Relaxed structures: amorphous Si58Mg27Zr15 oxide

A learned potential made each cell by melting and quenching, and DFT then relaxed it at 0 K.

A cell of the glass, with its volume free (Mg10O62Si21Zr5), relaxed in r2SCAN+rVV10:
98
Lattice="10.7344 0 0 0 10.7344 0 0 0 10.7344" pbc="T T T"
O 4.216 5.162 0.088
O 5.094 10.12 0.072
Zr 3.288 0.334 0.229
Si 2.546 5.085 0.244
Si 5.416 6.32 0.224
O 8.401 3.291 0.35
Si 6.929 3.934 0.371
O 4.299 2.247 0.462
O 2.107 6.636 0.52
O 8.829 7.293 0.602
Mg 9.257 1.643 1.214
O 2.61 9.337 1.203
O 1.786 1.285 1.256
O 1.977 4.449 1.608
O 5.577 6.92 1.693
O 6.134 3.649 1.784
Si 4.946 2.494 1.961
Si 9.015 6.782 2.133
O 10.492 6.109 2.295
O 5.586 1.148 2.539
Zr 1.805 2.639 2.608
O 10.364 2.598 2.606
O 8.147 5.518 2.634
O 9.163 0.11 2.722
Zr 1.734 6.348 2.695
Si 2.829 9.264 2.807
O 3.76 2.993 2.908
O 9.001 8.12 3.025
Si 4.921 7.172 3.141
O 4.369 8.7 3.143
Mg 9.846 4.396 3.225
O 3.671 6.181 3.3
O 1.721 8.215 3.345
O 6.86 9.569 3.431
Si 8.442 9.575 3.466
O 2.991 10.678 3.546
Mg 10.334 1.011 4.042
Mg 6.966 4.818 4.018
O 1.262 4.804 4.069
O 6.116 6.827 4.21
Zr 5.379 10.723 4.207
O 1.351 2.039 4.592
O 8.874 4.064 4.904
O 6.115 3.368 5.032
O 8.871 9.664 5.084
O 4.233 1.429 5.287
Mg 2.474 0.447 5.366
O 3.509 3.946 5.428
Si 2.103 4.67 5.441
O 0.569 10.367 5.415
O 6.821 0.693 5.514
Mg 7.828 2.337 5.701
Si 4.735 2.89 5.746
O 4.757 9.328 5.707
O 9.883 1.868 5.874
Si 6.415 6.915 5.86
O 7.454 5.68 5.976
Si 0.672 2.31 6.084
Si 10.106 9.624 6.143
O 2.308 6.107 6.194
Si 8.682 4.719 6.401
O 5.036 6.281 6.39
O 1.057 3.89 6.494
O 7.051 8.12 6.583
Mg 7.3 9.944 6.604
O 10.478 8.152 6.691
O 1.734 1.574 7.03
O 9.913 5.595 7.028
Si 3.652 6.365 7.143
O 2.93 10.317 7.141
Si 4.174 9.267 7.185
O 4.881 2.889 7.386
O 8.257 3.508 7.388
O 9.22 10.259 7.494
O 3.489 7.873 7.705
Si 10.209 7.01 7.803
Mg 1.455 5.004 8.208
O 3.522 5.178 8.208
O 5.385 9.633 8.248
Si 2.098 0.469 8.303
O 0.788 6.807 8.732
O 8.888 7.251 8.708
O 0.506 0.54 8.754
Si 9.802 10.672 9.021
O 3.113 1.495 9.136
Mg 8.074 2.668 9.135
Zr 4.209 3.283 9.176
O 2.381 9.955 9.48
O 8.903 1.008 9.811
O 6.231 3.221 9.774
O 2.089 4.079 9.813
Si 5.726 9.096 9.779
O 5.181 7.543 9.929
O 7.347 9.024 9.905
O 9.952 9.276 9.915
Si 8.712 8.175 10.016
Mg 1.739 8.214 10.105
O 6.783 5.507 10.683

A cell of the glass, with its volume free (Mg10O64Si21Zr6), relaxed in r2SCAN+rVV10:
101
Lattice="10.9464 0 0 0 10.9464 0 0 0 10.9464" pbc="T T T"
Si 0.016 3.884 0.094
Si 7.522 10.269 0.121
O 6.812 3.78 0.16
O 1.391 4.788 0.212
O 5.705 6.324 0.21
O 10.735 7.301 0.28
O 6.65 8.884 0.309
Si 1.786 10.231 0.286
O 3.099 0.197 0.412
O 8.802 2.274 0.361
Zr 5.064 4.442 0.62
O 4.499 2.288 0.655
O 0.446 0.014 0.751
Mg 10.339 9.158 1.073
Zr 1.845 6.953 1.334
O 1.667 8.924 1.254
Mg 8.35 3.899 1.387
O 7.379 0.13 1.505
Si 3.903 1.054 1.52
O 10.661 3.577 1.69
O 4.903 0.026 2.24
O 4.733 4.943 2.533
O 3.431 7.217 2.465
O 2.859 1.498 2.703
O 8.103 5.708 2.712
O 9.539 8.544 2.722
O 1.318 5.524 2.823
Si 6.426 10.86 2.784
Si 0.378 4.238 3.011
O 8.139 3.308 3.389
Si 4.456 6.335 3.351
Mg 7.595 7.648 3.354
O 6.719 9.51 3.572
O 6.618 1.231 3.705
O 1.188 3.128 3.822
O 5.709 7.152 3.913
Si 1.981 1.761 3.993
Si 8.569 4.821 3.967
O 10.212 4.774 4.036
O 9.267 1.093 4.082
Si 10.129 8.303 4.197
Si 7.894 1.964 4.317
O 0.77 7.856 4.273
O 0.924 0.558 4.38
O 3.532 6.024 4.754
Mg 1.355 6.076 4.846
Mg 5.32 9.025 4.872
Si 10.34 0.371 5.015
O 8.976 7.466 4.952
Mg 1.669 9.476 5.048
O 10.338 9.714 5.038
O 3.538 9.888 5.067
O 2.823 1.971 5.386
O 8.127 4.926 5.493
O 7.658 2.306 5.855
O 5.296 4.207 5.874
Si 4.091 5.209 6.09
O 5.646 10.874 6.26
O 2.689 4.458 6.4
O 0.14 6.073 6.437
Zr 3.707 0.296 6.612
O 10.106 0.746 6.563
Mg 8.99 6.348 6.557
O 5.897 8.338 6.646
Si 2.216 2.932 6.713
O 0.662 2.918 6.806
Zr 6.981 3.81 6.98
O 1.864 10.206 6.995
O 4.464 6.242 7.313
O 7.123 5.994 7.521
O 8.115 10.089 7.508
Si 5.885 7.018 7.569
O 3.087 2.121 7.792
Si 9.487 10.813 7.82
Si 0.61 6.439 7.912
O 1.429 7.828 7.959
Zr 6.169 10.039 7.963
Mg 10.322 2.673 8.146
Si 1.211 9.413 8.24
O 8.53 3.516 8.343
O 10.567 9.697 8.261
O 5.971 2.759 8.515
O 4.418 10.919 8.5
O 1.538 5.321 8.642
O 10.103 6.555 8.704
O 9.358 1.067 8.903
O 5.996 7.864 9.012
Mg 4.257 2.048 9.347
Zr 7.609 2.327 9.734
O 1.808 9.785 9.674
O 6.868 0.224 9.841
O 3.708 4.205 9.935
O 0.216 2.708 10.008
Si 2.47 5.229 9.956
Si 9.68 6.505 10.303
O 8.154 6.977 10.369
Si 6.608 7.449 10.507
O 2.89 6.645 10.601
Mg 10.097 0.97 10.75
O 9.703 4.918 10.762
O 9.074 10.02 10.82

A cell of the glass, with its volume free (Mg10O64Si22Zr5), relaxed in r2SCAN+rVV10:
101
Lattice="10.9541 0 0 0 10.9541 0 0 0 10.9541" pbc="T T T"
O 3.686 3.31 0.016
O 4.582 0.025 0.124
O 9.884 6.377 0.306
Si 0.547 6.488 0.292
O 6.599 9.428 0.282
O 5.586 4.878 0.614
O 7.378 6.732 0.749
O 0.909 7.942 0.862
Si 1.762 0.521 1.053
O 1.26 5.316 1.123
Si 8.791 3.269 1.191
O 8.996 9.797 1.198
O 0.212 0.655 1.314
O 2.373 9.962 1.395
O 8.399 1.766 1.555
O 10.349 3.462 1.576
Si 6.681 5.525 1.601
O 2.871 1.363 1.875
O 7.782 4.334 1.932
Mg 3.386 3.286 1.996
Si 1.914 8.504 1.987
Mg 4.172 10.794 2.145
Si 0.494 4.434 2.239
Zr 9.543 0.326 2.424
O 3.109 7.532 2.383
O 1.636 3.563 2.935
O 6.155 6.067 3.013
O 10.62 5.533 3.107
O 4.789 3.307 3.452
O 1.252 8.798 3.467
O 4.372 9.514 3.722
O 9.649 9.528 3.703
O 0.402 0.401 3.912
O 5.483 0.806 3.949
Mg 1.382 2.083 4.169
O 8.61 0.98 4.279
O 9.667 3.466 4.303
Mg 6.504 4.566 4.337
Mg 7.091 7.433 4.323
Si 0.202 9.773 4.277
Si 9.718 5.129 4.399
Zr 3.414 7.622 4.428
O 6.917 9.454 4.448
Si 4.565 2.092 4.49
O 8.286 5.799 4.503
Si 5.515 10.229 4.633
O 3.093 1.473 4.783
O 2.429 5.866 4.881
Si 8.768 2.357 5.109
Mg 8.563 10.159 5.231
O 5.226 7.278 5.315
O 7.349 3.075 5.402
O 10.752 5.442 5.628
O 1.425 3.396 5.807
Si 1.397 5.033 5.774
O 0.095 9.422 5.829
O 2.671 8.655 5.891
O 4.821 2.665 6.021
O 5.191 10.445 6.22
O 6.094 5.189 6.429
O 9.604 1.966 6.462
O 7.412 7.515 6.632
Mg 3.037 2.057 6.729
Si 5.971 6.808 6.712
O 8.735 10.133 7.191
Zr 6.242 3.368 7.291
Zr 1.35 8.783 7.323
Mg 0.113 2.956 7.365
O 1.59 5.462 7.358
O 6.681 1.218 7.597
Si 5.397 0.181 7.671
O 10.663 7.369 7.83
Mg 8.786 8.231 7.774
Zr 8.694 0.873 8.147
O 1.734 2.132 8.123
O 8.12 3.35 8.144
O 5.156 7.104 8.066
O 4.141 1.068 8.152
Si 0.391 5.966 8.313
O 1.132 10.454 8.352
O 10.347 4.612 8.455
O 2.644 7.859 8.537
O 5.694 10.009 8.796
Si 1.037 0.967 8.995
O 10.467 1.523 9.004
O 5.355 3.832 9.038
Si 8.849 4.354 9.147
Si 3.979 7.27 9.183
O 8.238 5.872 9.281
O 1.009 6.211 9.755
O 8.261 0.017 9.863
O 3.803 5.818 9.886
O 8.57 8.34 9.915
Mg 3.809 1.565 10.052
Si 4.601 4.484 10.333
O 4.44 8.328 10.339
O 1.919 0.905 10.402
Si 5.274 9.712 10.351
O 8.768 3.639 10.564
Si 8.505 6.836 10.585
Si 8.131 9.718 10.832

A cell of the glass, with its volume free (Mg10O64Si21Zr6), relaxed in r2SCAN+rVV10:
101
Lattice="10.9559 0 0 0 10.9559 0 0 0 10.9559" pbc="T T T"
Mg 3.737 0.423 0.044
O 6.056 7.958 0.082
Si 5.939 9.549 0.082
Mg 9.114 9.72 0.077
O 5.498 5.202 0.199
Mg 0.646 5.098 0.395
O 9.049 7.711 0.367
O 0.185 10.263 0.624
O 0.9 7.158 0.692
Si 6.972 4.886 0.812
O 7.271 3.291 0.924
Si 6.551 1.894 1.288
O 2.396 4.369 1.251
Mg 3.548 8.84 1.444
O 5.271 9.955 1.508
O 2.605 10.577 1.465
O 7.736 0.869 1.741
O 10.41 5.407 2.033
Zr 10.297 7.751 2.024
Si 1.11 10.41 2.041
O 8.972 9.576 2.059
O 7.173 5.488 2.319
O 5.605 2.066 2.575
O 0.756 9.008 2.736
O 0.696 0.745 2.936
Si 2.605 4.365 2.854
Si 8.213 10.733 2.874
O 10.092 2.861 3.128
O 3.361 3.01 3.322
Si 10.603 4.398 3.277
O 3.286 5.759 3.34
O 3.579 8.484 3.289
Mg 5.245 9.712 3.587
Si 4.501 1.96 3.719
O 1.208 4.299 3.658
O 5.533 7.048 3.67
Si 6.516 5.775 3.762
O 9.591 7.485 3.833
Si 10.548 1.479 3.865
O 4.103 0.419 4.03
O 9.256 0.49 3.962
Si 3.922 7.092 3.978
O 7.083 10.344 3.958
O 5.709 4.511 4.349
O 9.912 4.99 4.645
O 7.58 6.167 4.895
Si 9.146 6.443 4.934
O 5.02 2.29 5.261
O 0.046 1.705 5.399
Mg 7.958 0.163 5.646
O 3.674 7.212 5.596
O 5.151 9.44 5.664
Si 5.281 3.853 5.783
O 7.949 1.975 6.051
Zr 4.041 0.321 6.161
O 3.889 4.422 6.301
O 2.42 1.355 6.447
O 9.644 6.726 6.416
Si 4.175 8.458 6.522
Si 1.025 2.108 6.633
Mg 10.605 4.875 6.577
O 1.198 3.711 6.666
O 6.445 3.946 6.88
O 3.061 9.592 6.975
O 10.416 9.485 7.085
Si 7.807 3.06 7.18
O 1.179 6.198 7.214
O 9.078 4.032 7.431
O 5.259 0.806 7.646
O 8.039 10.685 7.728
Zr 2.62 4.884 7.773
Zr 10.823 7.585 7.851
O 4.601 7.914 7.995
O 0.423 1.85 8.144
Si 9.401 9.971 8.227
O 7.577 2.462 8.75
O 4.297 5.238 8.879
O 7.299 6.819 8.957
Mg 3.196 9.272 8.972
Zr 6.573 0.732 9.053
O 9.147 8.575 9.061
O 2.419 3.275 9.243
O 9.929 6.242 9.184
O 1.337 8.236 9.17
Mg 9.084 4.261 9.367
O 10.183 10.813 9.433
Si 0.902 2.708 9.481
Zr 5.423 6.766 9.514
O 2.181 10.757 9.701
O 1.995 5.733 9.875
Si 8.633 6.951 9.917
O 4.879 10.143 9.89
O 10.853 3.851 9.984
Si 0.691 0.094 10.21
Si 1.873 7.266 10.36
O 7.315 10.277 10.492
Mg 3.563 4.513 10.599
O 0.812 1.634 10.704
O 3.356 7.879 10.682
O 8.17 5.393 10.764
O 5.622 1.49 10.943

A cell of the glass, with its volume free (Mg10O64Si22Zr5), relaxed in r2SCAN+rVV10:
101
Lattice="11.1348 0 0 0 11.1348 0 0 0 11.1348" pbc="T T T"
Si 11.041 9.09 0.056
Si 6.765 5.552 0.203
O 1.009 10.251 0.291
Si 2.064 0.295 0.597
O 6.312 7.025 0.692
O 3.306 3.85 0.766
Si 9.094 3.526 0.953
O 7.816 4.574 1.012
O 3.345 10.808 1.387
O 10.704 8.357 1.464
O 1.362 1.382 1.589
O 5.962 10.899 1.678
O 8.56 2.178 1.801
O 10.318 3.955 1.926
Zr 7.923 0.182 1.997
O 4.567 1.958 2.072
Si 4.102 3.487 2.12
Si 4.563 0.332 2.218
O 5.417 4.424 2.236
O 8.095 9.083 2.18
Mg 6.455 8.034 2.337
Mg 0.951 3.163 2.406
Si 9.681 9.046 2.538
O 9.895 10.696 2.5
Mg 0.376 0.465 3.12
O 3.049 3.807 3.371
Mg 9.422 3.033 3.513
Si 6.254 4.913 3.546
O 6.791 6.402 3.48
O 4.317 0.078 3.798
O 1.726 7.456 3.757
O 5.293 8.743 3.832
O 7.37 3.759 3.93
O 10.159 8.329 3.917
O 7.461 0.263 3.967
O 0.057 2.233 3.952
O 0.942 10.046 4.148
Si 0.613 8.418 4.31
O 5.092 4.89 4.691
Si 4.63 9.913 4.717
Si 3.597 4.31 4.914
Mg 6.211 7.454 5.048
O 8.94 2.393 5.334
Mg 2.872 7.322 5.325
Si 6.961 0.345 5.485
Si 7.497 3.096 5.472
O 3.297 9.525 5.542
O 7.692 8.485 5.591
O 2.69 5.358 5.681
O 1.813 1.233 5.758
O 6.461 1.88 5.775
O 3.802 2.968 5.801
O 10.597 4.329 5.873
O 5.674 10.501 5.9
O 0.837 8.332 5.994
Zr 10.956 2.358 6.114
O 4.681 7.398 6.176
Zr 1.543 10.389 6.15
O 9.56 6.647 6.302
O 10.642 0.134 6.41
O 7.289 4.353 6.415
Si 2.692 2.232 6.698
Si 8.559 7.843 6.732
O 7.966 11.05 6.692
Si 10.28 5.398 7.012
O 1.532 3.225 7.179
Si 9.429 10.644 7.279
O 9.585 8.998 7.397
Mg 2.206 5.05 7.703
O 3.371 1.353 7.849
O 0.452 5.96 7.777
O 7.556 7.12 7.807
Si 4.465 7.176 7.759
O 2.816 7.105 7.932
O 10.088 2.423 7.979
O 1.557 9.846 8.029
Mg 5.927 9.986 8.045
O 5.127 5.725 8.11
Zr 7.009 5.151 8.217
Zr 0.975 7.969 8.153
O 9.308 4.82 8.252
O 5.133 8.317 8.676
O 9.398 0.07 8.792
O 7.563 3.119 8.985
Si 9.211 3.303 8.967
O 5.261 0.282 9.202
O 7.409 9.578 9.344
Si 3.918 1.159 9.352
O 3.016 4.504 9.353
Mg 6.766 7.808 9.763
Mg 6.555 1.678 9.905
O 4.654 2.508 9.994
O 7.585 5.976 10.006
O 0.355 8.085 10.027
Si 8.531 10.531 9.981
O 2.669 0.836 10.316
Si 4.038 4.019 10.415
O 9.605 3.28 10.557
O 5.493 4.717 10.702
O 7.839 0.539 10.917
O 9.585 9.736 10.884

A cell of the glass, with its volume free (Mg10O64Si21Zr6), relaxed in r2SCAN+rVV10:
101
Lattice="10.8229 0 0 0 10.8229 0 0 0 10.8229" pbc="T T T"
Mg 3.01 0.361 0.116
O 9.195 1.15 0.427
O 3.517 6.482 0.449
O 9.457 6.06 0.629
Si 10.726 1.618 0.748
O 5.034 10.78 0.847
Si 0.288 5.806 0.976
O 1.048 0.509 1.179
O 4.564 3.812 1.171
O 0.679 7.357 1.239
O 5.327 8.191 1.234
Mg 9.766 8.141 1.393
Mg 2.451 7.957 1.486
O 6.75 5.782 1.663
O 10.675 2.786 1.806
Zr 4.799 6.127 1.896
Si 5.717 9.645 1.862
O 7.292 9.861 1.978
O 10.208 9.763 2.423
O 2.347 3.145 2.49
O 0.489 5.144 2.508
Si 3.959 3.268 2.621
O 2.123 9.543 2.66
Si 0.829 10.554 2.681
Si 0.84 3.558 2.814
O 8.465 7.579 2.844
Si 7.705 6.118 2.898
O 4.629 1.985 3.167
O 3.667 7.251 3.305
O 5.024 9.824 3.316
O 4.209 4.723 3.372
O 8.737 4.999 3.391
Zr 8.493 9.54 3.599
O 0.777 0.776 3.843
O 6.555 6.333 4.127
O 7.546 0.38 4.289
Mg 5.407 0.736 4.308
O 0.387 3.479 4.359
Zr 3.299 9.084 4.37
O 10.772 7.175 4.587
Zr 10.178 5.306 4.744
O 9.792 9.651 5.117
Zr 4.069 5.697 5.189
O 1.559 9.13 5.345
Mg 0.366 1.746 5.462
Si 0.078 8.536 5.487
O 3.992 10.663 5.506
O 7.403 8.302 5.612
Si 7.824 1.17 5.698
O 6.427 2.056 5.652
Si 7.132 6.616 5.655
O 2.197 5.307 5.775
O 9.138 2.055 5.914
O 4.668 4.014 5.914
O 3.807 7.679 5.919
O 8.47 5.771 5.953
O 5.856 6.33 6.582
Si 5.636 3.027 6.749
O 10.665 4.57 6.732
O 7.508 10.799 6.788
O 1.773 1.488 6.921
Si 7.082 9.259 6.928
O 10.523 8.096 6.994
Si 1.387 4.939 7.153
Zr 3.417 0.487 7.327
Mg 8.74 3.688 7.278
O 5.503 9.141 7.264
Si 4.262 8.099 7.419
O 4.666 2.004 7.53
O 6.748 3.876 7.528
O 2.981 9.06 7.914
O 1.439 6.372 8.029
O 2.104 4.009 8.215
O 7.881 8.681 8.201
Si 0.178 7.351 8.31
Mg 5.923 5.447 8.494
O 4.435 7.053 8.626
O 8.733 2.388 8.686
Mg 1.742 2.251 8.871
O 9.783 6.514 8.929
O 9.475 10.601 9.122
O 1.935 0.147 9.163
O 4.528 10.796 9.22
O 0.723 8.492 9.325
Si 2.06 9.382 9.269
O 4.571 4.411 9.518
Si 8.296 9.56 9.496
Si 9.427 1.356 9.599
Mg 2.725 5.289 9.705
O 7.243 6.187 9.688
O 0.165 1.965 9.975
O 7.044 10.447 9.999
Si 8.67 6.648 10.104
Si 5.678 0.468 10.203
O 5.821 2.078 10.33
Mg 4.491 7.964 10.327
O 3.174 2.255 10.373
Si 4.55 3.12 10.458
O 8.725 8.337 10.529
O 1.096 4.999 10.73
O 2.873 9.092 10.656
